Relaxed structures from a DFT study of these cases:
- an O vacancy near the interface of monoclinic HfO2(001) on amorphous SiO2
- an O vacancy with added N near the interface of monoclinic HfO2(001) on amorphous SiO2

They can include metastable forms and reference structures, such as a clean host or a free molecule. Learned potentials proposed many of the starting structures, and made any amorphous part.

A periodic cell (Hf50NO177Si39, charge +3), relaxed in r2SCAN:
267
Lattice="11.4649 0 0 0.1224 11.5557 0 0 0 26.6217" pbc="T T T"
O 10.456 1.832 0.041
O 2.873 8.629 0.036
O 7.926 8.858 0.093
O 3.422 11.303 0.059
O 1.184 6.709 0.181
O 6.067 4.146 0.258
O 2.748 2.275 0.465
O 9.637 5.254 0.533
O 0.573 9.282 0.454
O 7.425 0.266 0.557
Hf 5.657 11.399 0.593
O 5.477 6.998 0.686
Hf 3.564 6.765 0.835
Hf 9.979 9.004 0.917
Hf 0.746 2.222 1.151
Hf 7.696 4.497 1.163
Hf 9.095 0.786 1.331
Hf 4.656 3.171 1.315
Hf 0.107 5.566 1.521
Hf 2.374 10.079 1.489
Hf 6.803 8.002 1.629
O 1.155 0.3 1.74
O 3.561 4.905 1.713
O 8.258 2.694 1.766
O 5.809 9.733 1.849
O 10.609 7.346 1.975
O 5.426 1.446 2.326
O 7.715 6.16 2.416
O 10.089 10.688 2.36
O 0.868 3.76 2.491
O 3.248 8.336 2.521
O 10.774 1.737 2.696
O 8.584 8.663 2.707
O 6.256 4.026 2.783
O 1.601 6.255 2.823
O 3.794 10.949 2.769
O 8.089 0.547 3.228
O 3.474 2.833 3.176
O 10.291 5.107 3.207
O 1.192 9.716 3.219
O 5.845 7.57 3.449
Hf 7.094 2.281 3.61
Hf 2.577 4.61 3.627
Hf 0.294 11.536 3.586
Hf 9.465 6.954 3.653
Hf 4.793 9.338 3.69
Hf 3.927 1.046 3.967
Hf 8.629 10.306 4.038
Hf 10.809 3.344 4.081
Hf 6.283 5.684 4.1
Hf 1.73 7.924 4.058
O 1.889 0.759 4.397
O 4.28 5.374 4.444
O 6.614 10.022 4.435
O 8.805 3.004 4.488
O 11.182 7.561 4.545
O 5.813 1.304 5.009
O 10.497 10.549 5.02
O 1.254 3.621 5.061
O 8.169 5.922 5.076
O 3.594 8.235 5.117
O 11.101 1.472 5.32
O 4.329 10.71 5.334
O 6.546 3.773 5.37
O 2.012 6.062 5.394
O 8.908 8.382 5.386
O 3.542 2.055 5.858
O 10.441 4.378 5.912
O 1.315 8.993 5.879
O 8.23 11.334 5.891
O 5.912 6.593 6.014
Hf 1.551 1.732 6.223
Hf 6.238 10.966 6.24
Hf 8.434 4.049 6.281
Hf 3.89 6.332 6.297
Hf 10.818 8.611 6.289
Hf 9.851 0.448 6.643
Hf 5.259 2.734 6.659
Hf 0.719 5.03 6.7
Hf 7.646 7.338 6.727
Hf 3.06 9.649 6.674
O 4.303 4.514 7.126
O 6.664 9.125 7.078
O 2.108 11.459 7.065
O 8.948 2.276 7.182
O 11.233 6.815 7.19
O 10.807 10.301 7.627
O 6.16 1.053 7.667
O 1.581 3.341 7.688
O 8.499 5.652 7.727
O 3.944 7.949 7.715
O 4.726 10.521 7.944
O 0.035 1.272 7.961
O 6.936 3.617 8.004
O 2.377 5.893 8.004
O 9.316 8.177 8.1
O 8.735 0.114 8.476
O 4.177 2.395 8.504
O 1.928 9.275 8.454
O 11.056 4.647 8.589
O 6.578 7.026 8.656
Hf 1.065 11.104 8.838
Hf 7.825 1.9 8.902
Hf 3.226 4.166 8.918
Hf 5.605 8.799 8.877
Hf 10.172 6.439 8.985
Hf 9.335 9.916 9.219
Hf 4.665 0.601 9.267
Hf 0.064 2.84 9.348
Hf 2.448 7.509 9.301
Hf 6.973 5.19 9.362
O 2.68 0.179 9.727
O 7.386 9.494 9.654
O 4.969 4.924 9.826
O 0.446 7.122 9.826
O 9.53 2.385 10.006
O 11.183 10.02 10.205
O 6.55 0.857 10.295
O 1.897 3.137 10.291
O 8.837 5.346 10.318
O 4.32 7.742 10.323
O 0.406 0.905 10.56
O 7.186 3.344 10.616
O 2.684 5.612 10.637
O 5.121 10.204 10.556
O 4.249 1.703 11.04
O 2.035 8.88 11.001
O 9.662 7.701 11.093
O 8.936 10.978 11.094
O 11.123 3.897 11.243
Hf 7.053 10.417 11.449
Hf 2.296 1.18 11.544
Hf 9.09 3.755 11.515
Hf 4.596 5.937 11.577
O 6.611 6.12 11.553
Hf 0.132 8.273 11.557
Hf 3.706 9.399 11.8
Hf 5.983 2.18 11.866
Hf 10.751 11.351 11.857
Hf 1.425 4.551 11.973
Hf 8.205 7.082 12.41
O 7.11 8.732 12.379
O 3.227 11.17 12.412
O 4.991 3.999 12.507
O 1.212 6.94 12.693
O 2.49 2.944 12.788
O 10.994 9.691 12.776
O 6.067 0.147 12.855
O 3.83 7.679 12.925
O 7.823 2.527 13.017
O 0.703 0.584 13.08
O 9.38 5.129 13.081
O 3.139 5.363 13.253
Si 3.848 3.427 13.584
Si 2.563 6.865 13.62
N 9.118 0.439 13.652
O 4.713 1.941 13.688
O 0.496 4.707 13.722
O 8.492 11.076 13.886
O 10.128 2.884 13.977
Si 10.466 4.505 14.2
O 1.715 9.786 14.234
Si 5.309 0.52 14.258
Si 8.75 2.128 14.321
O 8.506 7.261 14.342
Si 1.066 11.302 14.45
O 4.445 11.015 14.93
O 3.67 3.668 15.133
O 2.347 7.398 15.122
O 11.117 11.139 15.246
O 1.999 0.495 15.421
O 6.396 0.841 15.37
Si 1.833 8.867 15.598
O 8.256 2.378 15.825
O 10.288 4.811 15.756
O 9.279 9.282 15.789
Si 8.591 7.803 15.861
Si 3.333 11.208 16.123
O 0.373 8.823 16.265
Si 10.655 9.945 16.284
Si 6.837 1.877 16.528
O 7.12 7.876 16.504
O 2.854 9.711 16.538
O 5.821 3.122 16.613
Si 4.352 3.837 16.583
O 4.455 5.43 16.722
O 9.45 6.904 16.902
Si 10.448 5.66 17.142
O 3.736 0.545 17.345
O 0.489 6.221 17.378
O 3.353 3.152 17.638
O 4.82 7.918 17.636
O 10.472 10.587 17.721
Si 6.351 8.446 17.806
O 6.567 10.045 17.756
O 7.004 1.091 17.906
Si 4.32 6.416 17.998
Si 3.146 1.712 18.35
O 10.121 4.753 18.455
O 2.819 6.436 18.533
O 1.596 1.435 18.683
Si 1.246 6.569 18.783
Si 7.022 11.24 18.755
O 5.322 5.763 19.082
O 6.862 7.866 19.248
O 0.937 8.063 19.286
Si 10.083 10.906 19.258
O 8.479 10.983 19.395
O 10.668 0.741 19.631
O 4.041 1.714 19.671
Si 0.551 1.567 19.937
Si 10.91 4.538 19.893
O 0.694 5.566 19.913
O 5.874 11.271 19.879
Si 6.365 6.534 20.047
O 0.083 3.084 20.064
O 10.671 9.757 20.219
O 7.609 5.577 20.369
Si 0.661 9.09 20.483
O 1.86 10.197 20.46
Si 4.85 0.77 20.703
O 9.937 4.798 21.151
O 1.294 1.056 21.294
O 5.94 1.694 21.442
O 5.539 6.821 21.426
O 3.735 0.017 21.625
Si 2.258 11.256 21.642
Si 8.431 5.02 21.651
O 5.257 4.181 21.866
O 0.622 8.46 21.981
O 7.775 3.606 22.158
Si 6.274 2.998 22.317
Si 5.057 5.676 22.47
O 8.353 6.162 22.82
O 3.553 5.799 22.992
O 1.746 10.578 23.047
Si 0.768 9.288 23.368
O 6.013 2.474 23.84
O 5.981 5.76 23.805
O 10.793 9.764 23.917
Si 7.351 6.542 24.047
O 10.114 0.664 24.269
O 11.26 2.951 24.348
O 1.65 4.762 24.28
O 7.065 8.104 24.287
Si 3.19 5.174 24.45
O 8.28 10.353 24.442
O 3.49 1.389 24.531
O 1.328 8.326 24.544
O 10.619 5.438 24.729
Si 9.808 10.724 24.741
Si 4.756 2.413 24.826
O 4.054 3.856 24.86
Si 0.305 4.345 24.996
Si 11.07 1.586 25.14
Si 7.261 9.39 25.256
O 8.051 5.965 25.415
O 1.092 1.036 25.65
O 3.462 6.215 25.609
O 5.928 10.185 25.664
Si 9.633 6.159 25.773
Si 2.729 1.064 25.924
O 10.094 7.671 25.988
Si 1.375 8.184 26.14
O 5.169 1.812 26.308
O 9.959 10.747 26.371
O 0.528 4.066 26.61

A periodic cell (Hf50NO177Si39, charge +3, net moment 2 μB), relaxed in r2SCAN:
267
Lattice="11.4649 0 0 0.1224 11.5557 0 0 0 26.6217" pbc="T T T"
O 10.457 1.832 0.039
O 2.875 8.632 0.039
O 7.927 8.86 0.093
O 3.423 11.305 0.059
O 1.188 6.71 0.19
O 6.064 4.148 0.255
O 2.748 2.277 0.463
O 9.638 5.257 0.536
O 0.575 9.283 0.457
O 7.428 0.268 0.555
Hf 5.66 11.401 0.586
O 5.479 6.999 0.689
Hf 3.566 6.768 0.838
Hf 9.979 9.008 0.918
Hf 0.746 2.225 1.151
Hf 7.692 4.503 1.159
Hf 9.095 0.792 1.331
Hf 4.653 3.174 1.313
Hf 0.105 5.569 1.523
Hf 2.374 10.082 1.49
Hf 6.803 8.008 1.63
O 1.155 0.303 1.741
O 3.559 4.909 1.714
O 8.257 2.7 1.763
O 5.804 9.738 1.847
O 10.608 7.35 1.976
O 5.425 1.451 2.325
O 7.714 6.165 2.415
O 10.088 10.694 2.361
O 0.867 3.763 2.492
O 3.247 8.341 2.523
O 10.773 1.742 2.696
O 8.583 8.669 2.709
O 6.253 4.033 2.779
O 1.598 6.259 2.827
O 3.79 10.953 2.772
O 8.089 0.554 3.228
O 3.471 2.837 3.175
O 10.289 5.113 3.209
O 1.19 9.721 3.22
O 5.844 7.578 3.45
Hf 7.091 2.288 3.606
Hf 2.576 4.615 3.628
Hf 0.293 11.541 3.586
Hf 9.464 6.96 3.653
Hf 4.791 9.344 3.691
Hf 3.925 1.052 3.966
Hf 8.628 10.314 4.04
Hf 10.807 3.349 4.081
Hf 6.281 5.69 4.098
Hf 1.727 7.93 4.059
O 1.885 0.766 4.398
O 4.277 5.383 4.444
O 6.613 10.032 4.435
O 8.802 3.01 4.487
O 11.179 7.569 4.548
O 5.81 1.313 5.007
O 10.496 10.557 5.023
O 1.251 3.63 5.061
O 8.166 5.93 5.074
O 3.591 8.244 5.119
O 11.098 1.48 5.323
O 4.327 10.718 5.335
O 6.542 3.782 5.363
O 2.01 6.071 5.395
O 8.905 8.392 5.387
O 3.538 2.064 5.856
O 10.438 4.388 5.91
O 1.313 9.002 5.88
O 8.229 11.343 5.893
O 5.91 6.602 6.014
Hf 1.548 1.743 6.223
Hf 6.235 10.978 6.239
Hf 8.431 4.059 6.276
Hf 3.888 6.342 6.297
Hf 10.815 8.622 6.29
Hf 9.848 0.457 6.646
Hf 5.256 2.744 6.654
Hf 0.714 5.041 6.699
Hf 7.641 7.351 6.725
Hf 3.057 9.659 6.675
O 4.297 4.524 7.123
O 6.66 9.137 7.079
O 2.106 11.47 7.068
O 8.948 2.287 7.183
O 11.23 6.828 7.192
O 10.804 10.309 7.635
O 6.156 1.066 7.662
O 1.576 3.353 7.687
O 8.495 5.665 7.722
O 3.941 7.961 7.715
O 4.722 10.532 7.944
O 0.032 1.282 7.966
O 6.934 3.63 7.99
O 2.373 5.905 8.003
O 9.311 8.19 8.105
O 8.733 0.125 8.483
O 4.172 2.406 8.5
O 1.923 9.286 8.457
O 11.05 4.658 8.583
O 6.577 7.043 8.656
Hf 1.064 11.117 8.838
Hf 7.819 1.915 8.899
Hf 3.221 4.176 8.915
Hf 5.602 8.813 8.879
Hf 10.168 6.451 8.987
Hf 9.331 9.926 9.225
Hf 4.656 0.614 9.264
Hf 0.054 2.855 9.348
Hf 6.973 5.202 9.349
Hf 2.444 7.519 9.301
O 2.673 0.186 9.731
O 7.382 9.516 9.658
O 4.968 4.94 9.816
O 0.441 7.133 9.832
O 9.522 2.398 10.013
O 11.181 10.038 10.221
O 6.538 0.875 10.285
O 1.887 3.148 10.288
O 8.83 5.36 10.309
O 4.315 7.756 10.319
O 0.4 0.915 10.571
O 7.178 3.361 10.592
O 2.68 5.623 10.633
O 5.113 10.214 10.559
O 4.229 1.716 11.034
O 2.029 8.885 11.008
O 9.659 7.718 11.096
O 8.933 11.004 11.109
O 11.113 3.925 11.229
Hf 9.077 3.774 11.515
Hf 7.043 10.447 11.451
Hf 2.29 1.184 11.553
Hf 4.599 5.947 11.57
O 6.61 6.143 11.561
Hf 0.133 8.27 11.569
Hf 3.702 9.403 11.805
Hf 5.964 2.208 11.852
Hf 10.755 11.347 11.852
Hf 1.419 4.557 11.961
Hf 8.202 7.105 12.421
O 7.122 8.77 12.393
O 3.224 11.175 12.417
O 4.974 4.013 12.493
O 1.216 6.941 12.705
O 6.047 0.185 12.828
O 2.477 2.95 12.787
O 10.98 9.689 12.781
O 3.835 7.67 12.915
O 7.745 2.623 13.009
O 0.69 0.557 13.095
O 9.387 5.179 13.064
O 3.137 5.353 13.25
Si 3.831 3.456 13.583
Si 2.573 6.857 13.621
O 4.702 1.967 13.693
O 0.492 4.701 13.714
N 9.119 0.476 13.756
O 10.08 2.903 13.864
O 8.578 11.013 13.905
Si 5.306 0.542 14.239
Si 8.702 2.157 14.249
Si 10.456 4.51 14.171
O 1.738 9.75 14.228
O 8.495 7.272 14.354
Si 1.075 11.264 14.458
O 4.467 11.025 14.925
O 3.66 3.688 15.135
O 2.393 7.375 15.13
O 6.438 0.829 15.322
O 11.171 11.062 15.3
O 2.019 0.482 15.399
Si 1.868 8.841 15.602
O 10.283 4.747 15.74
O 8.266 2.388 15.774
Si 8.588 7.762 15.892
O 9.318 9.214 15.88
Si 3.349 11.207 16.115
O 0.42 8.75 16.283
Si 10.705 9.879 16.329
Si 6.859 1.868 16.491
O 7.11 7.856 16.517
O 2.881 9.708 16.53
O 5.822 3.096 16.582
Si 4.362 3.831 16.579
O 4.488 5.42 16.736
O 9.4 6.802 16.914
Si 10.431 5.585 17.137
O 3.742 0.545 17.341
O 0.46 6.176 17.37
O 3.367 3.148 17.64
O 4.809 7.915 17.642
O 6.562 10.04 17.743
Si 6.341 8.441 17.81
O 10.555 10.524 17.768
O 7.035 1.077 17.866
Si 4.311 6.412 18.002
Si 3.151 1.708 18.349
O 10.127 4.669 18.45
O 2.795 6.433 18.495
O 1.599 1.438 18.682
Si 7.042 11.235 18.73
Si 1.223 6.543 18.766
O 5.291 5.775 19.113
O 6.848 7.871 19.257
O 0.898 8.03 19.287
Si 10.106 10.879 19.276
O 8.498 10.965 19.363
O 10.679 0.721 19.643
O 4.042 1.703 19.672
Si 0.563 1.544 19.948
Si 10.912 4.5 19.897
O 0.693 5.53 19.898
O 5.904 11.284 19.863
O 0.089 3.055 20.114
Si 6.353 6.541 20.06
O 10.668 9.744 20.271
O 7.6 5.58 20.367
Si 0.655 9.056 20.494
O 1.867 10.152 20.457
Si 4.86 0.757 20.695
O 9.93 4.793 21.141
O 1.319 1.018 21.29
O 5.932 1.69 21.45
O 5.546 6.829 21.449
Si 8.425 5.017 21.645
Si 2.277 11.215 21.632
O 3.877 11.531 21.605
O 5.255 4.183 21.87
O 0.632 8.424 21.992
O 7.771 3.601 22.15
Si 6.271 2.997 22.317
Si 5.058 5.675 22.481
O 8.35 6.153 22.82
O 3.552 5.8 22.999
O 1.769 10.546 23.042
Si 0.779 9.268 23.37
O 6.015 2.478 23.843
O 5.98 5.752 23.817
O 10.808 9.761 23.916
Si 7.351 6.536 24.049
O 10.12 0.661 24.266
O 11.258 2.952 24.348
O 1.648 4.763 24.282
O 7.067 8.1 24.288
O 8.291 10.345 24.437
O 3.493 1.388 24.53
Si 3.188 5.174 24.455
O 1.33 8.31 24.551
O 10.618 5.439 24.73
Si 9.818 10.719 24.738
Si 4.756 2.414 24.826
O 4.05 3.855 24.865
Si 0.303 4.345 24.996
Si 11.071 1.585 25.138
Si 7.267 9.388 25.252
O 8.052 5.964 25.419
O 1.093 1.036 25.648
O 3.462 6.215 25.614
O 5.934 10.188 25.658
Si 9.635 6.161 25.776
Si 2.729 1.065 25.923
O 10.096 7.673 25.989
Si 1.376 8.183 26.147
O 5.17 1.812 26.308
O 9.963 10.746 26.369
O 0.526 4.067 26.61

A periodic cell (Hf50NO177Si39, net moment 1 μB), relaxed in r2SCAN:
267
Lattice="11.4649 0 0 0.1224 11.5557 0 0 0 26.6217" pbc="T T T"
O 0.534 4.082 0.049
O 10.494 1.837 0.1
O 2.883 8.645 0.089
O 7.94 8.841 0.112
O 3.451 11.322 0.086
O 1.174 6.733 0.201
O 6.153 4.165 0.299
O 2.781 2.297 0.51
O 9.649 5.298 0.531
O 0.59 9.313 0.511
O 7.452 0.253 0.624
Hf 5.677 11.406 0.694
O 5.46 7.014 0.756
Hf 3.55 6.782 0.952
Hf 9.998 9.019 0.977
Hf 0.782 2.235 1.219
Hf 7.762 4.494 1.239
Hf 9.125 0.788 1.4
Hf 4.731 3.195 1.385
Hf 2.412 10.101 1.548
Hf 0.139 5.585 1.582
O 3.615 4.9 1.748
Hf 6.829 7.988 1.679
O 1.194 0.315 1.771
O 8.312 2.689 1.804
O 5.863 9.729 1.89
O 10.637 7.356 1.999
O 5.48 1.45 2.363
O 10.136 10.692 2.397
O 0.921 3.775 2.541
O 7.755 6.166 2.462
O 3.299 8.358 2.565
O 10.819 1.75 2.737
O 8.621 8.671 2.722
O 6.302 4.024 2.822
O 1.687 6.277 2.816
O 3.869 10.972 2.77
O 3.554 2.858 3.232
O 10.338 5.12 3.233
O 8.15 0.562 3.286
O 1.257 9.741 3.273
O 5.898 7.583 3.499
Hf 0.221 0.007 3.653
Hf 7.152 2.299 3.687
Hf 2.628 4.623 3.697
Hf 9.503 6.974 3.711
Hf 4.846 9.354 3.747
Hf 3.984 1.057 4.029
Hf 1.784 7.936 4.128
Hf 8.677 10.304 4.097
Hf 10.868 3.356 4.154
Hf 6.328 5.69 4.174
O 1.947 0.793 4.403
O 8.863 3.045 4.5
O 4.331 5.394 4.473
O 6.664 10.034 4.455
O 11.238 7.563 4.559
O 5.877 1.317 5.035
O 10.559 10.554 5.043
O 1.321 3.639 5.098
O 8.232 5.931 5.115
O 3.661 8.25 5.158
O 11.159 1.472 5.334
O 4.382 10.728 5.346
O 6.61 3.784 5.388
O 2.074 6.082 5.413
O 8.959 8.389 5.372
O 3.607 2.045 5.907
O 1.375 8.972 5.921
O 8.291 11.296 5.93
O 10.508 4.381 5.961
O 5.968 6.589 6.057
Hf 1.602 1.739 6.284
Hf 8.49 4.057 6.349
Hf 10.862 8.621 6.341
Hf 6.291 10.961 6.297
Hf 3.938 6.357 6.379
Hf 9.916 0.419 6.708
Hf 5.33 2.749 6.719
Hf 3.121 9.653 6.743
Hf 0.785 5.065 6.785
Hf 7.713 7.346 6.789
O 2.148 11.445 7.034
O 8.973 2.234 7.122
O 4.377 4.532 7.138
O 6.725 9.122 7.099
O 11.327 6.858 7.228
O 10.894 10.278 7.64
O 6.225 1.047 7.66
O 1.667 3.353 7.71
O 8.588 5.653 7.769
O 4.02 7.955 7.768
O 0.112 1.294 7.945
O 4.795 10.52 7.933
O 7.029 3.627 8.002
O 2.459 5.918 8.042
O 9.362 8.194 8.03
O 8.846 0.087 8.525
O 4.296 2.433 8.547
O 2.025 9.3 8.509
O 11.167 4.71 8.618
O 6.682 7.037 8.689
Hf 7.927 1.877 8.908
Hf 5.68 8.809 8.947
Hf 1.103 11.114 8.872
Hf 3.337 4.21 8.978
Hf 10.241 6.516 9.069
Hf 4.726 0.596 9.287
Hf 0.174 2.898 9.368
Hf 7.116 5.209 9.442
Hf 9.396 9.83 9.353
Hf 2.51 7.554 9.454
O 2.727 0.252 9.659
O 7.405 9.545 9.725
O 9.649 2.466 9.846
O 5.107 4.893 9.865
O 0.545 7.094 9.915
O 11.285 10.099 10.191
O 6.612 0.84 10.261
O 2.039 3.175 10.303
O 8.972 5.409 10.407
O 4.444 7.736 10.396
O 0.482 0.982 10.536
O 5.15 10.234 10.518
O 7.351 3.296 10.552
O 2.842 5.602 10.643
O 9.701 7.924 10.726
O 4.334 1.612 11.077
O 2.126 8.832 11.113
O 8.992 10.949 11.138
O 11.267 3.89 11.251
Hf 2.333 1.215 11.515
O 6.722 6.113 11.528
Hf 9.233 3.622 11.602
Hf 4.718 5.919 11.638
Hf 7.08 10.464 11.607
Hf 0.128 8.233 11.707
Hf 6.147 2.199 11.806
Hf 10.794 11.488 11.824
Hf 3.863 9.471 11.904
Hf 1.564 4.593 12.037
Hf 8.424 7.024 12.368
O 7.535 8.756 12.367
O 3.009 11.143 12.356
O 5.005 3.852 12.492
O 1.474 6.869 12.58
O 11.031 9.799 12.73
N 9.666 1.645 12.77
O 2.543 2.885 12.844
O 7.242 0.679 12.892
O 4.015 7.723 13.013
O 7.574 3.083 13.091
O 9.361 4.914 13.111
O 5.471 10.521 13.09
O 0.675 0.677 13.168
O 10.492 7.049 13.163
O 3.302 5.397 13.29
Si 3.996 3.097 13.549
O 4.786 1.595 13.618
Si 2.726 6.889 13.603
Si 8.232 1.732 13.724
O 0.489 4.767 13.669
Si 10.599 5.571 13.946
Si 5.035 0.048 14.254
O 1.602 9.847 14.288
O 8.08 6.927 14.351
Si 0.827 11.308 14.49
O 3.855 3.497 15.064
O 2.298 7.418 15.077
O 3.927 11.027 15.088
O 10.787 11.044 15.081
O 8.176 1.716 15.344
O 6.141 0.248 15.405
O 10.416 5.39 15.548
Si 1.6 8.809 15.547
O 8.946 9.13 15.529
O 1.531 0.436 15.729
Si 8.222 7.676 15.754
O 11.512 8.648 15.948
Si 10.335 9.782 16.006
Si 6.855 1.393 16.281
Si 2.904 11.129 16.319
O 6.76 7.862 16.399
O 5.95 2.735 16.469
Si 4.562 3.589 16.499
O 2.428 9.611 16.705
O 4.75 5.168 16.76
O 9.033 6.924 16.973
Si 10.255 5.874 17.08
O 3.484 2.995 17.536
O 10.2 10.314 17.511
O 3.436 0.336 17.572
O 0.154 6.59 17.579
O 7.171 0.79 17.745
O 4.568 7.719 17.652
Si 6.081 8.319 17.775
Si 4.197 6.157 17.923
O 6.31 9.907 17.868
O 2.619 5.999 18.125
O 10.007 4.712 18.228
Si 3.069 1.696 18.386
O 1.493 1.678 18.707
Si 7.009 11.076 18.741
Si 1.205 6.384 18.78
Si 10.044 10.58 19.082
O 4.984 5.662 19.246
O 6.66 7.696 19.172
O 8.448 10.681 19.396
O 10.718 0.374 19.457
O 1.351 7.736 19.634
O 3.976 1.743 19.705
Si 10.71 4.396 19.689
O 0.656 5.194 19.727
Si 0.366 1.468 19.856
O 10.743 9.379 19.922
O 5.917 11.361 19.895
O 11.009 2.843 19.974
Si 6.148 6.436 20.048
O 7.391 5.459 20.324
Si 0.73 8.931 20.499
O 1.806 10.154 20.462
Si 4.809 0.792 20.703
O 9.803 4.874 20.945
O 1.157 1.022 21.223
O 5.844 1.715 21.518
O 5.47 6.828 21.479
O 3.659 0.018 21.581
Si 8.332 5.021 21.563
Si 2.178 11.261 21.603
O 5.225 4.198 21.979
O 0.556 8.483 22.051
O 7.754 3.599 22.152
Si 6.251 3.007 22.375
Si 5.034 5.704 22.561
O 8.296 6.196 22.704
O 1.698 10.622 23.037
O 3.542 5.832 23.102
Si 0.74 9.333 23.414
O 6.065 2.485 23.907
O 5.998 5.827 23.857
Si 7.388 6.603 24.003
O 10.762 9.797 23.954
O 10.129 0.693 24.325
O 7.106 8.166 24.264
O 11.238 2.98 24.411
O 1.705 4.684 24.358
O 8.27 10.415 24.502
O 3.534 1.432 24.585
Si 3.216 5.179 24.559
O 1.337 8.403 24.593
O 10.702 5.495 24.754
Si 9.801 10.761 24.803
Si 4.81 2.434 24.903
O 4.137 3.892 24.933
Si 0.329 4.356 25.061
Si 11.093 1.606 25.201
O 8.137 6.023 25.325
Si 7.266 9.415 25.302
O 1.128 1.062 25.663
O 3.451 6.228 25.707
O 5.934 10.198 25.725
Si 9.685 6.213 25.781
Si 2.761 1.092 25.973
O 10.139 7.723 26.003
Si 1.383 8.217 26.192
O 5.219 1.831 26.372
O 9.973 10.765 26.421
